Relaxed crystal structures

Lu2Co3Si5 (C2/c), relaxed in r2SCAN:
{"group": "C2/c", "cell": {"a": 10.532, "b": 11.245, "c": 5.4, "beta": 118.29}, "sites": [["Lu", "8f", 0.2326, 0.1375, 0.2354], ["Co", "4e", 0, 0.5035, 0.25], ["Co", "8f", 0.098, 0.139, 0.6276], ["Si", "4e", 0, 0.0128, 0.25], ["Si", "4e", 0, 0.2711, 0.25], ["Si", "4e", 0, 0.7126, 0.25], ["Si", "8f", 0.1654, 0.402, 0.1668]]}

NdCo12B6 (R-3m), relaxed in r2SCAN:
{"group": "R-3m", "cell": {"a": 9.386, "c": 7.391}, "sites": [["Nd", "3a", 0, 0, 0], ["Co", "18g", 0.3666, 0, 0.5], ["Co", "18h", 0.0914, 0.9086, 0.3694], ["B", "18h", 0.1479, 0.8521, 0.6227]]}

CeCo9Ge4 (I4/mcm), relaxed in r2SCAN:
{"group": "I4/mcm", "cell": {"a": 7.881, "c": 11.913}, "sites": [["Ce", "4a", 0, 0, 0.25], ["Co", "4d", 0, 0.5, 0], ["Co", "16k", 0.0623, 0.1978, 0], ["Co", "16l", 0.1188, 0.6188, 0.3243], ["Ge", "16l", 0.1756, 0.6756, 0.129]]}

Pr5Co19B6 (P6/mmm), relaxed in r2SCAN:
{"group": "P6/mmm", "cell": {"a": 5.147, "c": 16.466}, "sites": [["Pr", "1a", 0, 0, 0], ["Pr", "2e", 0, 0, 0.2042], ["Pr", "2e", 0, 0, 0.4084], ["Co", "3g", 0.5, 0, 0.5], ["Co", "4h", "1/3", "2/3", 0.2054], ["Co", "6i", 0.5, 0, 0.0871], ["Co", "6i", 0.5, 0, 0.3241], ["B", "2c", "1/3", "2/3", 0], ["B", "4h", "1/3", "2/3", 0.4127]]}
